Relaxed structures from a DFT study of S on Si's site at the intrinsic stacking fault on (111) in Si (Fd-3m)

They can include metastable forms, forms that only their symmetry keeps from distorting, and reference structures, such as a clean host or a free molecule. Many lattices were held, and may come from another functional. Learned potentials proposed many of the starting structures, and made any amorphous part.

A periodic cell with the fault and a point defect at one site (1 S and 191 Si atoms), relaxed in r2SCAN:
192
Lattice="11.54 -6.6626 0 0 13.3252 0 0 0 25.1684" pbc="T T T"
Si 5.774 -3.334 2.337
Si 9.62 -3.334 2.337
Si 0.002 -0.001 2.339
Si 3.848 -0.002 2.337
Si 7.696 -0.002 2.335
Si 1.925 3.329 2.337
Si 5.771 3.329 2.336
Si 9.619 3.331 2.338
Si 0.002 6.663 2.337
Si 3.849 6.661 2.335
Si 7.697 6.661 2.337
Si 1.925 9.994 2.338
Si 7.698 -4.444 3.125
Si 1.925 -1.111 3.127
Si 5.772 -1.112 3.12
Si 9.62 -1.112 3.12
Si 0.002 2.219 3.126
Si 3.848 2.219 3.124
Si 7.696 2.219 3.12
Si 1.926 5.551 3.12
Si 5.773 5.55 3.12
Si 9.62 5.551 3.127
Si 0.002 8.884 3.125
Si 3.849 8.882 3.12
Si 7.696 -4.443 5.482
Si 1.926 -1.112 5.485
Si 5.773 -1.112 5.475
Si 9.619 -1.111 5.475
Si 0.002 2.22 5.485
Si 3.849 2.219 5.481
Si 7.696 2.219 5.475
Si 1.926 5.551 5.475
Si 5.772 5.551 5.475
Si 9.619 5.55 5.485
Si 0.003 8.882 5.482
Si 3.849 8.882 5.475
Si 9.624 -5.556 6.274
Si 3.852 -2.224 6.261
Si 7.696 -2.221 6.259
Si 1.922 1.107 6.272
Si 5.774 1.109 6.259
Si 9.618 1.108 6.26
Si 0.002 4.443 6.261
Si 3.85 4.441 6.259
Si 7.693 4.439 6.262
Si 1.927 7.77 6.259
Si 5.771 7.771 6.26
Si 0.003 11.108 6.273
Si 9.606 -5.546 8.635
Si 3.851 -2.224 8.615
Si 7.691 -2.217 8.611
Si 1.941 1.117 8.632
Si 5.779 1.111 8.611
Si 9.617 1.102 8.613
Si 0.002 4.443 8.615
Si 3.854 4.444 8.611
Si 7.693 4.439 8.615
Si 1.928 7.764 8.612
Si 5.765 7.773 8.613
Si 0.002 11.087 8.634
Si 0.005 -0.001 9.323
Si 5.775 -3.333 9.405
Si 9.612 -3.323 9.403
Si 3.861 -0.002 9.401
Si 7.695 -0.002 9.408
Si 1.931 3.34 9.401
Si 5.77 3.328 9.405
Si 9.613 3.32 9.402
Si 0.003 6.663 9.405
Si 3.848 6.66 9.408
Si 7.684 6.661 9.402
Si 1.931 9.981 9.402
Si 5.786 -3.339 11.776
Si 9.624 -3.313 11.766
S 0.005 -0.003 11.766
Si 3.86 -0.016 11.765
Si 7.694 -0.001 11.778
Si 1.918 3.346 11.765
Si 5.76 3.323 11.776
Si 9.602 3.329 11.765
Si 7.685 6.647 11.766
Si 0.004 6.676 11.776
Si 3.848 6.659 11.778
Si 1.946 9.987 11.766
Si 9.525 -5.496 12.586
Si 3.862 -2.23 12.572
Si 7.699 -2.221 12.571
Si 5.768 1.104 12.57
Si 9.617 1.115 12.568
Si 2.015 1.159 12.583
Si 3.843 4.439 12.57
Si 7.684 4.434 12.573
Si 0.003 4.455 12.572
Si 1.929 7.774 12.571
Si 5.776 7.767 12.569
Si 0.006 10.995 12.585
Si 9.611 -5.548 14.934
Si 3.855 -2.225 14.943
Si 7.698 -2.224 14.938
Si 1.931 1.112 14.933
Si 5.77 1.107 14.938
Si 9.62 1.113 14.937
Si 0.003 4.447 14.943
Si 3.846 4.439 14.938
Si 7.691 4.437 14.943
Si 1.926 7.774 14.938
Si 5.776 7.77 14.937
Si 0.003 11.094 14.934
Si 5.778 -3.336 15.728
Si 9.623 -3.329 15.725
Si 0.001 -0.002 15.713
Si 3.85 -0.005 15.725
Si 7.696 -0.001 15.723
Si 1.923 3.332 15.725
Si 5.768 3.327 15.728
Si 9.615 3.331 15.725
Si 0.003 6.667 15.728
Si 3.85 6.661 15.723
Si 7.695 6.657 15.725
Si 1.931 9.994 15.725
Si 5.773 -3.333 18.082
Si 9.621 -3.333 18.08
Si 0.002 -0.002 18.079
Si 3.846 -0.003 18.08
Si 7.695 -0.001 18.078
Si 1.923 3.329 18.08
Si 5.771 3.329 18.082
Si 9.618 3.332 18.08
Si 0.002 6.662 18.082
Si 3.849 6.661 18.079
Si 7.697 6.659 18.08
Si 1.926 9.995 18.08
Si 7.697 -4.444 18.864
Si 1.924 -1.111 18.865
Si 5.772 -1.111 18.864
Si 9.618 -1.112 18.865
Si 0.002 2.218 18.865
Si 3.848 2.219 18.865
Si 7.696 2.219 18.865
Si 1.926 5.551 18.864
Si 5.772 5.551 18.865
Si 9.62 5.551 18.865
Si 0.002 8.884 18.865
Si 3.849 8.882 18.865
Si 7.697 -4.444 21.221
Si 1.924 -1.111 21.221
Si 5.772 -1.112 21.22
Si 9.619 -1.112 21.221
Si 0.002 2.218 21.221
Si 3.848 2.219 21.221
Si 7.696 2.219 21.221
Si 1.926 5.551 21.221
Si 5.772 5.551 21.221
Si 9.62 5.551 21.221
Si 0.002 8.883 21.221
Si 3.849 8.882 21.221
Si 9.62 -5.554 22.007
Si 3.849 -2.222 22.007
Si 7.695 -2.223 22.006
Si 1.926 1.109 22.007
Si 5.772 1.109 22.006
Si 9.619 1.109 22.006
Si 0.003 4.44 22.006
Si 3.849 4.44 22.006
Si 7.696 4.44 22.006
Si 1.925 7.772 22.007
Si 5.773 7.772 22.006
Si 0.002 11.103 22.007
Si 9.62 -5.554 24.364
Si 3.849 -2.223 24.363
Si 7.696 -2.223 24.362
Si 1.925 1.109 24.364
Si 5.772 1.109 24.363
Si 9.619 1.109 24.363
Si 0.003 4.441 24.363
Si 3.849 4.44 24.363
Si 7.695 4.44 24.363
Si 1.926 7.772 24.363
Si 5.773 7.771 24.363
Si 0.002 11.103 24.364
Si 5.773 -3.333 25.149
Si 9.62 -3.333 25.149
Si 3.848 -0.002 25.149
Si 7.696 -0.002 25.147
Si 1.925 3.33 25.149
Si 5.772 3.329 25.149
Si 9.619 3.33 25.149
Si 0.003 6.662 25.149
Si 3.849 6.661 25.147
Si 7.697 6.661 25.149
Si 1.926 9.993 25.149
Si 0.003 -0.002 25.151

A periodic cell with the fault and a point defect at one site (1 S and 191 Si atoms), relaxed in r2SCAN:
192
Lattice="11.54 -6.6626 0 0 13.3252 0 0 0 25.1684" pbc="T T T"
Si 5.773 -3.333 2.332
Si 9.62 -3.333 2.334
Si 0.002 -0.002 2.336
Si 3.849 -0.003 2.334
Si 7.696 -0.002 2.333
Si 1.925 3.33 2.334
Si 5.771 3.329 2.335
Si 9.618 3.329 2.335
Si 0.002 6.661 2.333
Si 3.85 6.661 2.333
Si 7.696 6.66 2.335
Si 1.927 9.992 2.334
Si 7.697 -4.444 3.118
Si 1.925 -1.112 3.12
Si 5.773 -1.113 3.117
Si 9.62 -1.111 3.118
Si 0.003 2.218 3.12
Si 3.846 2.217 3.122
Si 7.695 2.219 3.118
Si 5.772 5.549 3.118
Si 1.926 5.551 3.117
Si 9.62 5.55 3.122
Si 0.003 8.883 3.12
Si 3.851 8.882 3.118
Si 5.775 -1.114 5.473
Si 9.619 -1.109 5.474
Si 0 2.221 5.477
Si 3.843 2.217 5.483
Si 7.691 2.218 5.474
Si 5.769 5.548 5.474
Si 1.925 5.555 5.473
Si 9.618 5.551 5.478
Si 0 8.885 5.481
Si 3.851 8.88 5.474
Si 7.696 8.88 5.479
Si 1.926 12.212 5.477
Si 9.621 -5.554 6.258
Si 3.853 -2.225 6.258
Si 7.698 -2.224 6.259
Si 1.916 1.104 6.261
Si 5.768 1.106 6.261
Si 9.616 1.112 6.26
Si 0.002 4.445 6.258
Si 3.844 4.439 6.261
Si 7.692 4.438 6.259
Si 1.925 7.776 6.26
Si 5.774 7.768 6.26
Si 0.003 11.107 6.259
Si 9.515 -5.485 8.594
Si 3.863 -2.231 8.611
Si 7.697 -2.217 8.61
Si 5.767 1.106 8.612
Si 9.614 1.114 8.612
Si 2.016 1.159 8.602
Si 3.842 4.438 8.612
Si 7.683 4.434 8.611
Si 0.001 4.456 8.61
Si 1.929 7.771 8.611
Si 5.773 7.765 8.612
Si 0.011 10.983 8.597
Si 5.786 -3.34 9.397
Si 9.621 -3.309 9.409
S 0.005 -0.002 9.404
Si 3.859 -0.018 9.412
Si 7.69 0 9.4
Si 1.915 3.346 9.412
Si 5.759 3.323 9.398
Si 9.601 3.328 9.41
Si 7.683 6.647 9.41
Si 0.003 6.676 9.398
Si 3.846 6.657 9.401
Si 1.948 9.983 9.41
Si 5.775 -3.333 11.767
Si 9.612 -3.321 11.772
Si 0.008 0 11.834
Si 3.861 -0.003 11.775
Si 7.693 -0.001 11.769
Si 1.929 3.342 11.775
Si 5.769 3.329 11.769
Si 9.611 3.322 11.773
Si 0.002 6.664 11.768
Si 3.847 6.661 11.769
Si 7.684 6.66 11.773
Si 1.932 9.982 11.774
Si 9.609 -5.547 12.535
Si 1.94 1.118 12.543
Si 0.002 11.09 12.537
Si 3.852 -2.225 12.563
Si 7.69 -2.217 12.567
Si 5.778 1.112 12.568
Si 9.617 1.103 12.565
Si 0.001 4.444 12.563
Si 3.853 4.446 12.568
Si 7.692 4.439 12.562
Si 1.926 7.765 12.567
Si 5.766 7.774 12.565
Si 9.623 -5.554 14.918
Si 3.851 -2.222 14.936
Si 7.695 -2.22 14.937
Si 1.926 1.109 14.925
Si 5.775 1.111 14.938
Si 9.619 1.109 14.937
Si 0.003 4.443 14.935
Si 3.851 4.443 14.938
Si 7.695 4.441 14.935
Si 1.926 7.771 14.938
Si 5.771 7.773 14.936
Si 0.004 11.107 14.92
Si 5.773 -3.332 15.727
Si 9.619 -3.333 15.718
Si 0.004 0 15.711
Si 3.849 0.001 15.721
Si 7.697 0 15.727
Si 1.927 3.33 15.72
Si 5.773 3.332 15.727
Si 9.622 3.332 15.718
Si 0.002 6.663 15.727
Si 3.85 6.663 15.727
Si 7.699 6.664 15.718
Si 1.925 9.994 15.719
Si 5.773 -3.332 18.08
Si 9.619 -3.334 18.075
Si 0.003 -0.001 18.07
Si 3.848 0 18.076
Si 7.696 0 18.08
Si 1.925 3.329 18.076
Si 5.773 3.331 18.08
Si 9.621 3.332 18.074
Si 0.002 6.662 18.08
Si 3.849 6.662 18.081
Si 7.698 6.663 18.074
Si 1.925 9.994 18.075
Si 7.697 -4.443 18.862
Si 1.925 -1.11 18.86
Si 5.772 -1.111 18.863
Si 9.62 -1.113 18.863
Si 0.002 2.219 18.86
Si 3.849 2.22 18.863
Si 7.697 2.222 18.863
Si 1.926 5.551 18.863
Si 5.774 5.552 18.862
Si 9.621 5.553 18.86
Si 0.002 8.884 18.862
Si 3.848 8.884 18.863
Si 7.697 -4.444 21.219
Si 1.925 -1.112 21.216
Si 5.773 -1.112 21.219
Si 9.62 -1.113 21.219
Si 0.003 2.218 21.217
Si 3.85 2.219 21.219
Si 7.697 2.22 21.219
Si 1.927 5.55 21.219
Si 5.774 5.551 21.218
Si 9.62 5.551 21.217
Si 0.003 8.883 21.219
Si 3.849 8.882 21.219
Si 9.62 -5.554 22.005
Si 3.849 -2.221 22.002
Si 7.696 -2.222 22.004
Si 1.926 1.109 22.004
Si 5.774 1.109 22.005
Si 9.62 1.109 22.004
Si 0.004 4.439 22.003
Si 3.85 4.44 22.004
Si 7.697 4.441 22.004
Si 1.926 7.772 22.005
Si 5.773 7.772 22.004
Si 0.003 11.104 22.004
Si 9.62 -5.555 24.361
Si 3.849 -2.223 24.359
Si 7.697 -2.224 24.361
Si 1.926 1.108 24.36
Si 5.773 1.108 24.361
Si 9.62 1.109 24.361
Si 0.003 4.439 24.36
Si 3.85 4.439 24.361
Si 7.696 4.439 24.361
Si 1.926 7.771 24.361
Si 5.774 7.771 24.361
Si 0.003 11.102 24.36
Si 5.772 -3.333 25.145
Si 9.62 -3.334 25.146
Si 0.003 -0.002 25.146
Si 3.849 -0.003 25.147
Si 7.697 -0.002 25.145
Si 1.926 3.329 25.146
Si 5.773 3.329 25.147
Si 9.62 3.33 25.147
Si 0.003 6.66 25.146
Si 3.85 6.661 25.145
Si 7.697 6.66 25.147
Si 1.927 9.993 25.147

A periodic cell with the fault and a point defect at one site (1 S and 191 Si atoms), relaxed in r2SCAN:
192
Lattice="11.54 -6.6626 0 0 13.3252 0 0 0 25.1684" pbc="T T T"
Si 11.538 -6.661 2.343
Si 5.768 -3.329 2.336
Si 9.615 -3.329 2.342
Si 3.844 0.002 2.343
Si 7.691 0.001 2.336
Si 11.538 0.002 2.336
Si 1.921 3.333 2.343
Si 5.767 3.333 2.343
Si 9.614 3.333 2.336
Si 3.844 6.665 2.336
Si 7.691 6.664 2.336
Si 1.922 9.997 2.343
Si 7.69 -4.44 3.121
Si 1.921 -1.102 3.133
Si 5.769 -1.109 3.122
Si 9.614 -1.107 3.121
Si 0.003 2.22 3.133
Si 3.839 2.22 3.132
Si 7.692 2.222 3.121
Si 11.537 2.222 3.121
Si 1.921 5.556 3.122
Si 5.768 5.555 3.121
Si 9.613 5.553 3.122
Si 3.846 8.884 3.121
Si 11.526 -4.433 5.495
Si 5.77 -1.11 5.476
Si 9.61 -1.104 5.475
Si 3.856 2.229 5.495
Si 7.698 2.224 5.475
Si 11.537 2.216 5.475
Si 1.922 5.555 5.476
Si 5.773 5.557 5.475
Si 9.614 5.553 5.475
Si 3.846 8.878 5.475
Si 7.685 8.887 5.475
Si 1.922 12.203 5.496
Si 1.921 1.113 6.197
Si 7.692 -2.22 6.262
Si 11.533 -2.21 6.258
Si 5.778 1.112 6.258
Si 9.614 1.112 6.266
Si 7.692 4.443 6.262
Si 11.533 4.434 6.258
Si 3.85 4.451 6.258
Si 1.922 7.775 6.262
Si 5.768 7.774 6.266
Si 9.605 7.774 6.258
Si 3.85 11.097 6.259
Si 9.605 -5.539 8.605
Si 7.68 -2.215 8.614
Si 11.52 -2.214 8.606
S 1.92 1.112 8.603
Si 5.78 1.123 8.606
Si 9.617 1.113 8.619
Si 3.861 4.444 8.606
Si 7.703 4.448 8.615
Si 1.921 7.761 8.614
Si 5.771 7.773 8.619
Si 0.004 11.09 8.605
Si 3.842 11.085 8.606
Si 9.604 -3.326 9.401
Si 3.954 -0.066 9.43
Si 7.687 0.003 9.404
Si 11.538 -0.001 9.407
Si 5.778 3.337 9.403
Si 9.62 3.335 9.406
Si 1.918 3.452 9.427
Si 11.44 6.607 9.426
Si 3.845 6.657 9.404
Si 7.697 6.666 9.406
Si 1.921 9.982 9.402
Si 5.767 9.994 9.407
Si 5.765 -3.33 11.773
Si 9.609 -3.328 11.772
Si 3.848 -0.002 11.771
Si 7.688 0.003 11.772
Si 11.538 -0.003 11.773
Si 1.921 3.335 11.77
Si 5.773 3.335 11.772
Si 9.619 3.333 11.773
Si 3.845 6.659 11.772
Si 7.695 6.666 11.773
Si 11.537 6.662 11.77
Si 1.921 9.988 11.772
Si 9.615 -5.547 12.561
Si 7.686 -2.217 12.564
Si 11.534 -2.223 12.561
Si 1.923 1.111 12.56
Si 5.769 1.115 12.562
Si 9.615 1.111 12.562
Si 3.848 4.44 12.562
Si 7.697 4.445 12.563
Si 1.922 7.767 12.564
Si 5.768 7.773 12.562
Si 0.002 11.103 12.561
Si 3.841 11.102 12.561
Si 9.616 -5.551 14.936
Si 3.845 -2.219 14.936
Si 7.691 -2.219 14.937
Si 1.921 1.112 14.94
Si 5.767 1.112 14.937
Si 9.615 1.112 14.935
Si -0.001 4.442 14.935
Si 3.845 4.442 14.936
Si 7.692 4.443 14.936
Si 1.922 7.774 14.937
Si 5.769 7.774 14.935
Si -0.001 11.107 14.936
Si 11.538 -6.661 15.727
Si 5.768 -3.33 15.726
Si 9.615 -3.33 15.725
Si 3.845 0.001 15.727
Si 7.692 0.002 15.726
Si 11.538 0.001 15.725
Si 1.922 3.333 15.726
Si 5.769 3.333 15.726
Si 9.616 3.333 15.725
Si 3.846 6.664 15.725
Si 7.692 6.664 15.725
Si 1.922 9.995 15.726
Si 11.538 -6.661 18.082
Si 5.768 -3.33 18.081
Si 9.615 -3.33 18.081
Si 3.845 0.001 18.082
Si 7.691 0.002 18.081
Si 11.538 0.001 18.081
Si 1.922 3.333 18.081
Si 5.768 3.333 18.081
Si 9.615 3.333 18.081
Si 3.845 6.663 18.081
Si 7.692 6.664 18.081
Si 1.922 9.995 18.081
Si 7.692 -4.44 18.866
Si 11.538 -4.44 18.866
Si 1.922 -1.109 18.866
Si 5.769 -1.109 18.867
Si 9.615 -1.109 18.866
Si 3.845 2.222 18.866
Si 7.692 2.223 18.866
Si 11.538 2.222 18.866
Si 1.922 5.554 18.867
Si 5.769 5.554 18.866
Si 9.615 5.553 18.867
Si 3.845 8.885 18.866
Si 7.692 -4.44 21.223
Si 11.538 -4.44 21.223
Si 1.921 -1.108 21.223
Si 5.768 -1.109 21.224
Si 9.615 -1.109 21.223
Si 3.844 2.223 21.223
Si 7.691 2.223 21.223
Si 11.538 2.223 21.223
Si 1.921 5.555 21.224
Si 5.767 5.554 21.223
Si 9.614 5.554 21.224
Si 3.844 8.886 21.223
Si 9.615 -5.55 22.009
Si 3.844 -2.218 22.009
Si 7.692 -2.219 22.009
Si 11.539 -2.219 22.009
Si 1.922 1.112 22.009
Si 5.767 1.112 22.009
Si 9.615 1.112 22.008
Si 3.844 4.443 22.009
Si 7.69 4.443 22.009
Si 11.538 4.444 22.009
Si 1.921 7.776 22.009
Si 5.768 7.775 22.008
Si 9.615 -5.55 24.366
Si 3.844 -2.218 24.366
Si 7.692 -2.219 24.365
Si 11.538 -2.219 24.366
Si 1.921 1.113 24.366
Si 5.767 1.113 24.366
Si 9.614 1.113 24.364
Si 3.844 4.443 24.366
Si 7.689 4.443 24.366
Si 11.538 4.445 24.366
Si 1.921 7.777 24.365
Si 5.768 7.775 24.364
Si 5.768 -3.329 25.149
Si 7.691 0.002 25.149
Si 11.538 0.002 25.149
Si 9.614 3.334 25.149
Si 3.844 6.665 25.149
Si 7.691 6.665 25.149
Si 11.539 -6.66 25.154
Si 9.616 -3.33 25.153
Si 3.844 0.003 25.154
Si 1.921 3.333 25.153
Si 5.766 3.333 25.153
Si 1.921 9.998 25.154

A periodic cell with the fault and a point defect at one site (1 S and 191 Si atoms), relaxed in r2SCAN:
192
Lattice="11.54 -6.6626 0 0 13.3252 0 0 0 25.1684" pbc="T T T"
Si 5.776 -3.333 2.334
Si 9.622 -3.334 2.341
Si 0.002 -0.001 2.332
Si 3.85 -0.001 2.332
Si 7.698 -0.003 2.334
Si 1.925 3.332 2.332
Si 5.769 3.329 2.341
Si 9.615 3.33 2.334
Si 0.004 6.666 2.334
Si 3.848 6.666 2.334
Si 7.693 6.659 2.334
Si 1.926 9.998 2.341
Si 7.699 -4.445 3.121
Si 1.926 -1.101 3.116
Si 5.775 -1.112 3.12
Si 9.624 -1.112 3.12
Si 0.011 2.216 3.115
Si 3.84 2.216 3.114
Si 7.692 2.217 3.121
Si 1.926 5.555 3.12
Si 5.768 5.55 3.121
Si 9.617 5.551 3.12
Si 0.002 8.888 3.122
Si 3.85 8.888 3.12
Si 11.438 -4.378 5.448
Si 3.948 2.279 5.448
Si 1.928 12.095 5.448
Si 7.699 -4.445 5.474
Si 5.782 -1.117 5.477
Si 9.621 -1.11 5.471
Si 7.691 2.217 5.473
Si 9.608 5.546 5.476
Si 1.925 5.565 5.477
Si 5.767 5.55 5.473
Si 0.001 8.889 5.475
Si 3.85 8.885 5.472
Si 3.867 -2.226 6.268
Si 7.706 -2.226 6.257
S 1.926 1.112 6.268
Si 5.781 1.096 6.269
Si 9.617 1.11 6.258
Si 7.684 4.435 6.257
Si 11.525 4.441 6.268
Si 0.007 4.461 6.268
Si 3.84 4.458 6.269
Si 1.926 7.786 6.257
Si 5.771 7.771 6.258
Si 9.609 7.758 6.268
Si 7.694 -2.222 8.61
Si 11.535 -2.213 8.615
Si 5.78 1.11 8.615
Si 9.617 1.11 8.609
Si 3.852 4.449 8.615
Si 7.693 4.44 8.61
Si 11.536 4.432 8.615
Si 1.924 7.773 8.61
Si 5.771 7.772 8.609
Si 9.608 7.772 8.615
Si 3.852 11.094 8.615
Si 1.924 1.109 8.674
Si 9.616 -3.332 9.401
Si 3.858 -0.007 9.38
Si 7.7 -0.003 9.401
Si 1.924 3.342 9.381
Si 5.771 3.331 9.401
Si 9.612 3.326 9.402
Si 0 6.669 9.402
Si 3.848 6.668 9.402
Si 7.688 6.659 9.402
Si 11.529 6.655 9.382
Si 1.923 9.992 9.401
Si 5.776 9.989 9.402
Si 5.773 -3.333 11.772
Si 9.619 -3.333 11.772
Si 0.003 0 11.76
Si 3.845 0 11.76
Si 7.696 -0.002 11.772
Si 1.924 3.327 11.76
Si 5.77 3.33 11.772
Si 9.616 3.329 11.772
Si 0.001 6.663 11.773
Si 3.847 6.663 11.772
Si 7.693 6.661 11.772
Si 1.925 9.994 11.772
Si 3.849 -2.221 12.559
Si 7.695 -2.223 12.565
Si 1.924 1.109 12.554
Si 5.77 1.108 12.559
Si 9.618 1.109 12.565
Si 0.003 4.441 12.559
Si 3.846 4.44 12.559
Si 7.693 4.44 12.565
Si 1.924 7.773 12.565
Si 5.771 7.772 12.565
Si 9.618 7.77 12.559
Si 0 11.104 12.559
Si 9.621 -5.554 14.933
Si 3.849 -2.221 14.933
Si 7.697 -2.223 14.937
Si 1.926 1.109 14.929
Si 5.771 1.108 14.932
Si 9.619 1.109 14.936
Si 0.004 4.44 14.933
Si 3.847 4.44 14.932
Si 7.695 4.44 14.937
Si 1.926 7.773 14.937
Si 5.772 7.772 14.936
Si 0.002 11.105 14.933
Si 5.773 -3.332 15.724
Si 9.621 -3.333 15.723
Si 0.004 0 15.723
Si 3.849 -0.001 15.722
Si 7.696 -0.001 15.724
Si 1.926 3.329 15.723
Si 5.771 3.329 15.723
Si 9.619 3.331 15.724
Si 0.003 6.661 15.724
Si 3.849 6.661 15.724
Si 7.697 6.661 15.724
Si 1.926 9.994 15.723
Si 5.772 -3.332 18.078
Si 9.619 -3.332 18.078
Si 0.003 -0.001 18.078
Si 3.849 -0.001 18.078
Si 7.695 -0.001 18.078
Si 1.926 3.329 18.078
Si 5.772 3.33 18.078
Si 9.62 3.331 18.078
Si 0.003 6.661 18.079
Si 3.849 6.661 18.078
Si 7.697 6.662 18.078
Si 1.926 9.993 18.078
Si 7.696 -4.442 18.863
Si 1.926 -1.111 18.864
Si 5.772 -1.111 18.863
Si 9.619 -1.111 18.863
Si 0.003 2.22 18.864
Si 3.849 2.22 18.863
Si 7.696 2.22 18.863
Si 1.926 5.55 18.863
Si 5.773 5.551 18.863
Si 9.62 5.552 18.863
Si 0.003 8.882 18.863
Si 3.849 8.882 18.863
Si 7.697 -4.443 21.219
Si 1.926 -1.111 21.22
Si 5.773 -1.111 21.219
Si 9.62 -1.111 21.219
Si 0.003 2.22 21.22
Si 3.85 2.22 21.22
Si 7.696 2.22 21.219
Si 1.927 5.551 21.219
Si 5.773 5.551 21.219
Si 9.62 5.551 21.219
Si 0.003 8.883 21.22
Si 3.85 8.883 21.219
Si 9.62 -5.553 22.006
Si 3.85 -2.221 22.005
Si 7.697 -2.222 22.004
Si 1.927 1.11 22.005
Si 5.773 1.11 22.005
Si 9.62 1.11 22.005
Si 0.003 4.441 22.005
Si 3.85 4.441 22.005
Si 7.697 4.441 22.004
Si 1.927 7.773 22.005
Si 5.773 7.772 22.005
Si 0.003 11.104 22.006
Si 9.619 -5.553 24.361
Si 3.851 -2.222 24.361
Si 7.697 -2.222 24.36
Si 1.926 1.11 24.362
Si 5.774 1.11 24.361
Si 9.62 1.11 24.361
Si 0.003 4.442 24.361
Si 3.85 4.442 24.361
Si 7.696 4.441 24.36
Si 1.927 7.774 24.36
Si 5.773 7.772 24.361
Si 0.003 11.103 24.361
Si 5.775 -3.331 25.146
Si 9.621 -3.332 25.147
Si 0.003 0 25.145
Si 3.85 0 25.145
Si 7.697 -0.002 25.146
Si 1.927 3.331 25.144
Si 5.773 3.33 25.148
Si 9.619 3.331 25.146
Si 0.004 6.664 25.146
Si 3.849 6.663 25.146
Si 7.696 6.661 25.146
Si 1.927 9.995 25.147
